Relaxed structures from a DFT study of Mo(CO)6 adsorbed on hydroxylated rutile SnO2(110), with 4.7 terminal OH and 4.7 bridging OH per nm²

They can include metastable forms and reference structures, such as a clean host or a free molecule. Learned potentials proposed many of the starting structures, and made any amorphous part.

A slab (C6H24MoO114Sn48), relaxed in r2SCAN+rVV10 with the first 90 atoms held:
193
Lattice="11.7086 0 0 4.0184 10.9974 0 0 0 36" pbc="T T F"
H 0.828 0.143 5.003
H 3.453 1.976 5.006
H 6.062 3.806 5
H 8.692 5.643 5.003
H 11.317 7.475 5.007
H 13.927 9.304 5.001
O 2.922 1.295 5.444
O 5.537 3.125 5.444
O 8.164 4.962 5.444
O 10.786 6.794 5.445
O 13.402 8.622 5.445
O 4.319 10.459 5.444
H 6.565 1.755 5.693
H 9.187 3.588 5.692
H 11.807 5.422 5.694
H 2.718 7.256 5.695
H 5.341 9.089 5.694
H 7.963 10.921 5.693
O 7.095 1.01 6.107
O 9.716 2.843 6.107
O 12.337 4.676 6.109
O 3.249 6.51 6.108
O 5.871 8.343 6.108
O 8.492 10.176 6.108
O 9.669 0.12 7.24
O 12.29 1.953 7.241
O 3.202 3.786 7.242
O 5.824 5.619 7.24
O 8.445 7.452 7.241
O 11.066 9.284 7.242
Sn 2.659 1.777 7.392
Sn 5.279 3.61 7.392
Sn 7.901 5.443 7.391
Sn 10.522 7.275 7.392
Sn 13.143 9.109 7.392
Sn 4.056 10.942 7.392
Sn 8.5 1.793 7.465
Sn 11.122 3.626 7.466
Sn 2.034 5.459 7.466
Sn 4.655 7.292 7.465
Sn 7.277 9.125 7.465
Sn 9.898 10.958 7.466
O 4.719 1.633 7.638
O 7.339 3.466 7.635
O 9.961 5.299 7.638
O 12.582 7.132 7.638
O 3.494 8.965 7.635
O 6.116 10.798 7.637
O 7.262 0.776 8.745
O 9.883 2.609 8.745
O 12.504 4.442 8.746
O 3.417 6.274 8.745
O 6.038 8.107 8.745
O 8.659 9.94 8.746
O 11.658 0.071 9.449
O 2.571 1.904 9.449
O 5.192 3.738 9.449
O 7.813 5.571 9.449
O 10.434 7.403 9.45
O 13.056 9.236 9.45
Sn 1.314 0.911 10.747
O 5.114 1.058 10.712
Sn 3.936 2.744 10.747
O 7.735 2.891 10.712
Sn 6.556 4.577 10.747
O 10.356 4.724 10.713
Sn 9.178 6.41 10.747
O 12.977 6.557 10.713
Sn 11.799 8.243 10.747
O 3.89 8.39 10.713
Sn 14.42 10.076 10.748
O 6.511 10.223 10.714
Sn 7.173 0.904 10.802
Sn 9.794 2.737 10.802
Sn 12.415 4.57 10.802
Sn 3.328 6.403 10.802
Sn 5.949 8.236 10.802
Sn 8.57 10.069 10.803
O 9.226 0.759 10.857
O 11.847 2.592 10.857
O 2.76 4.425 10.857
O 5.381 6.258 10.858
O 8.002 8.091 10.858
O 10.623 9.924 10.857
O 2.657 1.782 12.054
O 5.278 3.615 12.054
O 7.899 5.448 12.054
O 10.52 7.28 12.055
O 13.141 9.114 12.055
O 4.054 10.947 12.054
O 7.122 0.976 12.848
O 9.744 2.81 12.847
O 12.364 4.642 12.848
O 3.278 6.476 12.847
O 5.899 8.308 12.848
O 8.52 10.141 12.849
O 9.642 0.165 14.044
O 12.264 1.999 14.043
O 3.175 3.83 14.043
O 5.797 5.664 14.045
O 8.418 7.497 14.043
O 11.038 9.329 14.044
Sn 11.695 0.021 14.1
Sn 2.607 1.853 14.102
Sn 5.228 3.686 14.099
Sn 7.85 5.519 14.1
Sn 10.47 7.351 14.101
Sn 13.091 9.185 14.1
Sn 5.844 0.013 14.156
O 4.666 1.699 14.19
Sn 8.466 1.846 14.153
O 7.287 3.533 14.191
Sn 11.088 3.679 14.155
O 9.909 5.364 14.19
Sn 13.708 5.511 14.152
O 12.53 7.197 14.192
Sn 4.621 7.346 14.155
O 3.442 9.031 14.188
Sn 7.242 9.177 14.155
O 6.064 10.864 14.193
O 3.367 6.345 15.449
O 7.211 0.851 15.45
O 9.833 2.682 15.45
O 12.455 4.517 15.453
O 5.987 8.184 15.455
O 8.605 10.014 15.454
O 11.609 0.148 16.156
O 2.519 1.98 16.16
O 5.138 3.813 16.154
O 7.762 5.649 16.157
O 10.379 7.479 16.158
O 13.002 9.313 16.153
O 3.834 8.452 17.242
O 5.061 1.12 17.258
O 7.688 2.952 17.26
O 10.305 4.788 17.26
O 12.929 6.62 17.267
O 6.462 10.284 17.286
Sn 1.281 0.961 17.441
Sn 3.904 2.794 17.44
Sn 6.525 4.624 17.429
Sn 9.144 6.461 17.442
Sn 11.766 8.293 17.434
Sn 14.386 10.127 17.432
Sn 7.123 0.977 17.506
Sn 9.746 2.809 17.506
Sn 12.365 4.644 17.512
Sn 3.278 6.477 17.502
Sn 5.893 8.309 17.515
Sn 8.522 10.14 17.512
O 9.2 0.804 17.661
O 11.822 2.635 17.662
O 2.737 4.471 17.669
O 5.354 6.296 17.667
O 7.97 8.133 17.673
O 10.599 9.966 17.654
O 2.687 1.746 18.799
O 5.326 3.563 18.787
O 7.932 5.392 18.795
O 10.555 7.241 18.792
O 13.168 9.082 18.79
O 4.08 10.908 18.793
H 3.213 1.005 19.22
H 5.86 2.807 19.189
H 8.472 4.639 19.191
H 11.086 6.492 19.204
H 13.701 8.337 19.203
H 4.606 10.154 19.204
O 3.031 7.002 19.448
O 6.848 1.459 19.453
O 9.496 3.314 19.451
O 12.097 5.128 19.458
O 5.555 8.756 19.462
O 8.302 10.643 19.46
H 4.929 8.104 19.817
H 6.298 0.784 19.877
H 8.999 2.637 19.931
H 11.564 4.447 19.892
H 2.55 6.308 19.921
H 7.887 9.926 19.957
O 8.095 7.672 20.833
O 3.918 4.743 21.136
C 7.411 7.018 21.471
C 4.815 5.211 21.664
O 8.009 3.322 22.139
C 7.419 4.261 22.41
Mo 6.328 5.942 22.858
C 5.198 7.63 23.173
O 4.564 8.569 23.31
C 7.726 6.548 24.227
C 5.398 4.978 24.408
O 8.491 6.869 25.011
O 4.901 4.454 25.292

A slab (C6H24MoO114Sn48), relaxed in r2SCAN+rVV10 with the first 90 atoms held:
193
Lattice="11.7086 0 0 4.0184 10.9974 0 0 0 36" pbc="T T F"
H 0.828 0.143 5.003
H 3.453 1.976 5.006
H 6.062 3.806 5
H 8.692 5.643 5.003
H 11.317 7.475 5.007
H 13.927 9.304 5.001
O 2.922 1.295 5.444
O 5.537 3.125 5.444
O 8.164 4.962 5.444
O 10.786 6.794 5.445
O 13.402 8.622 5.445
O 4.319 10.459 5.444
H 6.565 1.755 5.693
H 9.187 3.588 5.692
H 11.807 5.422 5.694
H 2.718 7.256 5.695
H 5.341 9.089 5.694
H 7.963 10.921 5.693
O 7.095 1.01 6.107
O 9.716 2.843 6.107
O 12.337 4.676 6.109
O 3.249 6.51 6.108
O 5.871 8.343 6.108
O 8.492 10.176 6.108
O 9.669 0.12 7.24
O 12.29 1.953 7.241
O 3.202 3.786 7.242
O 5.824 5.619 7.24
O 8.445 7.452 7.241
O 11.066 9.284 7.242
Sn 2.659 1.777 7.392
Sn 5.279 3.61 7.392
Sn 7.901 5.443 7.391
Sn 10.522 7.275 7.392
Sn 13.143 9.109 7.392
Sn 4.056 10.942 7.392
Sn 8.5 1.793 7.465
Sn 11.122 3.626 7.466
Sn 2.034 5.459 7.466
Sn 4.655 7.292 7.465
Sn 7.277 9.125 7.465
Sn 9.898 10.958 7.466
O 4.719 1.633 7.638
O 7.339 3.466 7.635
O 9.961 5.299 7.638
O 12.582 7.132 7.638
O 3.494 8.965 7.635
O 6.116 10.798 7.637
O 7.262 0.776 8.745
O 9.883 2.609 8.745
O 12.504 4.442 8.746
O 3.417 6.274 8.745
O 6.038 8.107 8.745
O 8.659 9.94 8.746
O 11.658 0.071 9.449
O 2.571 1.904 9.449
O 5.192 3.738 9.449
O 7.813 5.571 9.449
O 10.434 7.403 9.45
O 13.056 9.236 9.45
Sn 1.314 0.911 10.747
O 5.114 1.058 10.712
Sn 3.936 2.744 10.747
O 7.735 2.891 10.712
Sn 6.556 4.577 10.747
O 10.356 4.724 10.713
Sn 9.178 6.41 10.747
O 12.977 6.557 10.713
Sn 11.799 8.243 10.747
O 3.89 8.39 10.713
Sn 14.42 10.076 10.748
O 6.511 10.223 10.714
Sn 7.173 0.904 10.802
Sn 9.794 2.737 10.802
Sn 12.415 4.57 10.802
Sn 3.328 6.403 10.802
Sn 5.949 8.236 10.802
Sn 8.57 10.069 10.803
O 9.226 0.759 10.857
O 11.847 2.592 10.857
O 2.76 4.425 10.857
O 5.381 6.258 10.858
O 8.002 8.091 10.858
O 10.623 9.924 10.857
O 2.657 1.782 12.054
O 5.278 3.615 12.054
O 7.899 5.448 12.054
O 10.52 7.28 12.055
O 13.141 9.114 12.055
O 4.054 10.947 12.054
O 7.123 0.976 12.848
O 9.744 2.808 12.848
O 12.366 4.642 12.848
O 3.277 6.474 12.848
O 5.898 8.308 12.848
O 8.521 10.141 12.848
O 9.642 0.164 14.044
O 12.262 1.997 14.045
O 3.176 3.831 14.045
O 5.796 5.663 14.042
O 8.416 7.496 14.045
O 11.04 9.33 14.046
Sn 11.694 0.019 14.101
Sn 2.607 1.853 14.099
Sn 5.229 3.685 14.1
Sn 7.849 5.518 14.1
Sn 10.47 7.351 14.099
Sn 13.093 9.184 14.101
Sn 5.846 0.014 14.155
O 4.666 1.699 14.189
Sn 8.466 1.845 14.155
O 7.287 3.531 14.19
Sn 11.086 3.678 14.154
O 9.908 5.364 14.19
Sn 13.709 5.512 14.156
O 12.53 7.198 14.19
Sn 4.62 7.343 14.153
O 3.442 9.03 14.191
Sn 7.241 9.177 14.154
O 6.063 10.863 14.19
O 12.454 4.514 15.449
O 8.609 10.013 15.449
O 7.211 0.852 15.455
O 9.83 2.682 15.453
O 3.366 6.353 15.455
O 5.984 8.181 15.452
O 11.604 0.141 16.158
O 2.519 1.98 16.154
O 5.144 3.813 16.157
O 7.756 5.642 16.157
O 10.383 7.479 16.153
O 13.008 9.311 16.16
O 5.06 1.119 17.255
O 7.686 2.952 17.279
O 10.305 4.786 17.253
O 12.924 6.619 17.256
O 3.841 8.451 17.287
O 6.461 10.285 17.255
Sn 1.283 0.959 17.431
Sn 3.903 2.793 17.434
Sn 6.522 4.626 17.443
Sn 9.144 6.456 17.43
Sn 11.765 8.291 17.433
Sn 14.386 10.126 17.445
Sn 7.121 0.977 17.514
Sn 9.746 2.81 17.51
Sn 12.364 4.64 17.504
Sn 3.275 6.475 17.515
Sn 5.902 8.307 17.507
Sn 8.521 10.139 17.504
O 7.978 8.131 17.65
O 9.199 0.802 17.671
O 11.822 2.629 17.654
O 2.735 4.467 17.655
O 5.352 6.301 17.677
O 10.598 9.964 17.659
O 2.687 1.741 18.792
O 5.306 3.572 18.796
O 7.93 5.412 18.794
O 10.542 7.246 18.786
O 13.171 9.068 18.804
O 4.095 10.901 18.797
H 3.219 0.995 19.202
H 5.834 2.82 19.206
H 8.462 4.668 19.21
H 11.07 6.514 19.218
H 13.701 8.305 19.197
H 4.632 10.155 19.202
O 6.818 1.435 19.461
O 9.515 3.333 19.452
O 12.115 5.112 19.451
O 2.963 6.938 19.466
O 5.689 8.823 19.452
O 8.26 10.618 19.454
H 6.243 0.765 19.86
H 9.089 2.622 19.948
H 11.566 4.441 19.881
H 2.391 6.261 19.859
H 7.71 9.943 19.879
H 5.26 8.125 19.965
O 9.625 0.627 20.889
O 11.849 7.427 21.466
C 13.652 10.813 21.691
O 4.583 7.995 22.146
C 12.492 8.148 22.074
C 3.63 8.515 22.502
Mo 13.636 9.422 23.203
C 11.925 10.3 23.927
C 14.787 10.69 24.34
O 10.971 10.784 24.325
C 13.588 8.079 24.756
O 11.41 0.396 24.97
O 13.558 7.337 25.622

A slab (C6H24MoO114Sn48), relaxed in r2SCAN+rVV10 with the first 90 atoms held:
193
Lattice="11.7086 0 0 4.0184 10.9974 0 0 0 36" pbc="T T F"
H 0.828 0.143 5.003
H 3.453 1.976 5.006
H 6.062 3.806 5
H 8.692 5.643 5.003
H 11.317 7.475 5.007
H 13.927 9.304 5.001
O 2.922 1.295 5.444
O 5.537 3.125 5.444
O 8.164 4.962 5.444
O 10.786 6.794 5.445
O 13.402 8.622 5.445
O 4.319 10.459 5.444
H 6.565 1.755 5.693
H 9.187 3.588 5.692
H 11.807 5.422 5.694
H 2.718 7.256 5.695
H 5.341 9.089 5.694
H 7.963 10.921 5.693
O 7.095 1.01 6.107
O 9.716 2.843 6.107
O 12.337 4.676 6.109
O 3.249 6.51 6.108
O 5.871 8.343 6.108
O 8.492 10.176 6.108
O 9.669 0.12 7.24
O 12.29 1.953 7.241
O 3.202 3.786 7.242
O 5.824 5.619 7.24
O 8.445 7.452 7.241
O 11.066 9.284 7.242
Sn 2.659 1.777 7.392
Sn 5.279 3.61 7.392
Sn 7.901 5.443 7.391
Sn 10.522 7.275 7.392
Sn 13.143 9.109 7.392
Sn 4.056 10.942 7.392
Sn 8.5 1.793 7.465
Sn 11.122 3.626 7.466
Sn 2.034 5.459 7.466
Sn 4.655 7.292 7.465
Sn 7.277 9.125 7.465
Sn 9.898 10.958 7.466
O 4.719 1.633 7.638
O 7.339 3.466 7.635
O 9.961 5.299 7.638
O 12.582 7.132 7.638
O 3.494 8.965 7.635
O 6.116 10.798 7.637
O 7.262 0.776 8.745
O 9.883 2.609 8.745
O 12.504 4.442 8.746
O 3.417 6.274 8.745
O 6.038 8.107 8.745
O 8.659 9.94 8.746
O 11.658 0.071 9.449
O 2.571 1.904 9.449
O 5.192 3.738 9.449
O 7.813 5.571 9.449
O 10.434 7.403 9.45
O 13.056 9.236 9.45
Sn 1.314 0.911 10.747
O 5.114 1.058 10.712
Sn 3.936 2.744 10.747
O 7.735 2.891 10.712
Sn 6.556 4.577 10.747
O 10.356 4.724 10.713
Sn 9.178 6.41 10.747
O 12.977 6.557 10.713
Sn 11.799 8.243 10.747
O 3.89 8.39 10.713
Sn 14.42 10.076 10.748
O 6.511 10.223 10.714
Sn 7.173 0.904 10.802
Sn 9.794 2.737 10.802
Sn 12.415 4.57 10.802
Sn 3.328 6.403 10.802
Sn 5.949 8.236 10.802
Sn 8.57 10.069 10.803
O 9.226 0.759 10.857
O 11.847 2.592 10.857
O 2.76 4.425 10.857
O 5.381 6.258 10.858
O 8.002 8.091 10.858
O 10.623 9.924 10.857
O 2.657 1.782 12.054
O 5.278 3.615 12.054
O 7.899 5.448 12.054
O 10.52 7.28 12.055
O 13.141 9.114 12.055
O 4.054 10.947 12.054
O 7.123 0.977 12.847
O 9.743 2.809 12.848
O 12.366 4.642 12.847
O 3.278 6.475 12.848
O 5.898 8.308 12.848
O 8.519 10.141 12.848
O 9.643 0.165 14.044
O 12.262 1.997 14.043
O 3.176 3.831 14.045
O 5.796 5.663 14.043
O 8.417 7.496 14.044
O 11.039 9.33 14.044
Sn 11.695 0.019 14.102
Sn 2.607 1.853 14.099
Sn 5.229 3.686 14.1
Sn 7.849 5.518 14.1
Sn 10.47 7.352 14.099
Sn 13.092 9.185 14.1
Sn 5.845 0.013 14.153
O 4.666 1.7 14.191
Sn 8.467 1.846 14.155
O 7.288 3.531 14.19
Sn 11.087 3.678 14.152
O 9.908 5.364 14.191
Sn 13.709 5.513 14.155
O 12.53 7.198 14.188
Sn 4.621 7.344 14.155
O 3.443 9.03 14.193
Sn 7.241 9.177 14.156
O 6.063 10.863 14.19
O 12.454 4.512 15.449
O 7.212 0.849 15.45
O 9.834 2.684 15.453
O 3.366 6.35 15.455
O 5.984 8.181 15.454
O 8.608 10.015 15.45
O 11.607 0.146 16.161
O 2.517 1.979 16.154
O 5.141 3.816 16.157
O 7.758 5.645 16.157
O 10.381 7.479 16.153
O 13.007 9.312 16.156
O 12.922 6.619 17.242
O 5.068 1.119 17.26
O 7.684 2.954 17.26
O 10.308 4.787 17.267
O 3.841 8.451 17.287
O 6.458 10.284 17.257
Sn 1.283 0.961 17.44
Sn 3.905 2.79 17.429
Sn 6.523 4.627 17.442
Sn 9.145 6.459 17.434
Sn 11.765 8.294 17.432
Sn 14.387 10.125 17.442
Sn 7.125 0.976 17.506
Sn 9.745 2.81 17.512
Sn 12.366 4.644 17.502
Sn 3.272 6.476 17.515
Sn 5.902 8.307 17.512
Sn 8.52 10.14 17.506
O 9.202 0.802 17.662
O 11.825 2.637 17.669
O 2.733 4.462 17.666
O 5.349 6.299 17.673
O 7.978 8.132 17.653
O 10.597 9.967 17.661
O 2.706 1.729 18.787
O 5.311 3.559 18.795
O 7.934 5.407 18.792
O 10.547 7.248 18.79
O 13.168 9.074 18.793
O 4.085 10.91 18.799
H 3.24 0.973 19.188
H 5.851 2.805 19.192
H 8.465 4.659 19.204
H 11.08 6.504 19.203
H 13.693 8.321 19.205
H 4.611 10.169 19.22
O 12.117 5.168 19.448
O 6.875 1.48 19.452
O 9.477 3.295 19.458
O 2.934 6.921 19.462
O 5.683 8.81 19.46
O 8.246 10.623 19.453
H 2.309 6.27 19.817
H 6.377 0.803 19.931
H 8.945 2.613 19.893
H 11.635 4.475 19.919
H 7.695 9.947 19.876
H 5.269 8.092 19.958
O 5.474 5.838 20.828
O 1.291 2.903 21.128
C 4.785 5.187 21.463
C 2.186 3.377 21.654
O 5.384 1.5 22.143
C 4.79 2.438 22.412
Mo 3.694 4.118 22.848
C 2.561 5.807 23.143
O 13.634 6.747 23.266
C 5.083 4.735 24.222
C 2.759 3.162 24.4
O 5.842 5.063 25.009
O 2.259 2.644 25.286

A slab (C6H24MoO114Sn48), relaxed in r2SCAN+rVV10 with the first 90 atoms held:
193
Lattice="11.7086 0 0 4.0184 10.9974 0 0 0 36" pbc="T T F"
H 0.828 0.143 5.003
H 3.453 1.976 5.006
H 6.062 3.806 5
H 8.692 5.643 5.003
H 11.317 7.475 5.007
H 13.927 9.304 5.001
O 2.922 1.295 5.444
O 5.537 3.125 5.444
O 8.164 4.962 5.444
O 10.786 6.794 5.445
O 13.402 8.622 5.445
O 4.319 10.459 5.444
H 6.565 1.755 5.693
H 9.187 3.588 5.692
H 11.807 5.422 5.694
H 2.718 7.256 5.695
H 5.341 9.089 5.694
H 7.963 10.921 5.693
O 7.095 1.01 6.107
O 9.716 2.843 6.107
O 12.337 4.676 6.109
O 3.249 6.51 6.108
O 5.871 8.343 6.108
O 8.492 10.176 6.108
O 9.669 0.12 7.24
O 12.29 1.953 7.241
O 3.202 3.786 7.242
O 5.824 5.619 7.24
O 8.445 7.452 7.241
O 11.066 9.284 7.242
Sn 2.659 1.777 7.392
Sn 5.279 3.61 7.392
Sn 7.901 5.443 7.391
Sn 10.522 7.275 7.392
Sn 13.143 9.109 7.392
Sn 4.056 10.942 7.392
Sn 8.5 1.793 7.465
Sn 11.122 3.626 7.466
Sn 2.034 5.459 7.466
Sn 4.655 7.292 7.465
Sn 7.277 9.125 7.465
Sn 9.898 10.958 7.466
O 4.719 1.633 7.638
O 7.339 3.466 7.635
O 9.961 5.299 7.638
O 12.582 7.132 7.638
O 3.494 8.965 7.635
O 6.116 10.798 7.637
O 7.262 0.776 8.745
O 9.883 2.609 8.745
O 12.504 4.442 8.746
O 3.417 6.274 8.745
O 6.038 8.107 8.745
O 8.659 9.94 8.746
O 11.658 0.071 9.449
O 2.571 1.904 9.449
O 5.192 3.738 9.449
O 7.813 5.571 9.449
O 10.434 7.403 9.45
O 13.056 9.236 9.45
Sn 1.314 0.911 10.747
O 5.114 1.058 10.712
Sn 3.936 2.744 10.747
O 7.735 2.891 10.712
Sn 6.556 4.577 10.747
O 10.356 4.724 10.713
Sn 9.178 6.41 10.747
O 12.977 6.557 10.713
Sn 11.799 8.243 10.747
O 3.89 8.39 10.713
Sn 14.42 10.076 10.748
O 6.511 10.223 10.714
Sn 7.173 0.904 10.802
Sn 9.794 2.737 10.802
Sn 12.415 4.57 10.802
Sn 3.328 6.403 10.802
Sn 5.949 8.236 10.802
Sn 8.57 10.069 10.803
O 9.226 0.759 10.857
O 11.847 2.592 10.857
O 2.76 4.425 10.857
O 5.381 6.258 10.858
O 8.002 8.091 10.858
O 10.623 9.924 10.857
O 2.657 1.782 12.054
O 5.278 3.615 12.054
O 7.899 5.448 12.054
O 10.52 7.28 12.055
O 13.141 9.114 12.055
O 4.054 10.947 12.054
O 7.122 0.976 12.848
O 9.744 2.808 12.847
O 12.365 4.642 12.847
O 3.277 6.475 12.848
O 5.899 8.308 12.848
O 8.52 10.141 12.849
O 9.641 0.164 14.045
O 12.264 1.998 14.044
O 3.175 3.83 14.043
O 5.796 5.663 14.044
O 8.419 7.498 14.045
O 11.038 9.329 14.044
Sn 11.694 0.02 14.099
Sn 2.608 1.853 14.1
Sn 5.228 3.685 14.1
Sn 7.849 5.519 14.098
Sn 10.471 7.351 14.102
Sn 13.091 9.184 14.101
Sn 5.845 0.012 14.154
O 4.666 1.698 14.191
Sn 8.465 1.846 14.155
O 7.287 3.531 14.189
Sn 11.087 3.679 14.153
O 9.909 5.365 14.19
Sn 13.709 5.511 14.154
O 12.53 7.197 14.192
Sn 4.62 7.345 14.154
O 3.441 9.03 14.189
Sn 7.243 9.178 14.156
O 6.064 10.864 14.189
O 9.833 2.683 15.449
O 5.986 8.182 15.448
O 7.208 0.848 15.453
O 12.453 4.518 15.452
O 3.364 6.348 15.453
O 8.609 10.017 15.456
O 11.607 0.147 16.153
O 2.522 1.979 16.158
O 5.137 3.808 16.156
O 7.762 5.646 16.152
O 10.385 7.479 16.162
O 13 9.309 16.158
O 7.684 2.953 17.249
O 5.064 1.118 17.288
O 10.306 4.787 17.26
O 12.927 6.619 17.278
O 3.838 8.453 17.254
O 6.459 10.286 17.255
Sn 1.28 0.96 17.434
Sn 3.902 2.793 17.442
Sn 6.524 4.625 17.429
Sn 9.143 6.458 17.437
Sn 11.766 8.292 17.444
Sn 14.388 10.126 17.432
Sn 7.125 0.977 17.51
Sn 9.743 2.81 17.504
Sn 12.365 4.641 17.509
Sn 3.28 6.475 17.511
Sn 5.896 8.31 17.503
Sn 8.519 10.138 17.515
O 9.201 0.801 17.653
O 11.82 2.634 17.659
O 2.733 4.466 17.666
O 5.359 6.302 17.657
O 7.973 8.129 17.654
O 10.597 9.966 17.681
O 2.686 1.74 18.797
O 5.309 3.582 18.793
O 7.933 5.393 18.784
O 10.551 7.236 18.805
O 13.172 9.083 18.797
O 4.08 10.911 18.79
H 3.212 0.992 19.211
H 5.846 2.842 19.209
H 8.466 4.644 19.193
H 11.085 6.479 19.201
H 13.704 8.343 19.217
H 4.612 10.159 19.198
O 5.624 8.822 19.445
O 6.908 1.503 19.451
O 9.476 3.287 19.454
O 12.084 5.111 19.459
O 3.049 6.973 19.454
O 8.218 10.573 19.47
H 7.607 9.914 19.834
H 8.921 2.615 19.876
H 11.547 4.425 19.883
H 2.518 6.314 19.921
H 5.121 8.132 19.903
H 6.433 0.835 19.964
O 8.002 7.537 20.859
O 12.544 7.633 21.442
C 8.727 7.829 21.69
O 6.029 0.358 22.141
C 11.625 7.896 22.067
C 10.027 10.279 22.523
Mo 9.992 8.352 23.22
C 9.952 6.409 23.895
O 9.928 5.328 24.258
C 8.362 8.801 24.389
C 11.239 8.88 24.766
O 7.456 9.05 25.037
O 11.929 9.176 25.625
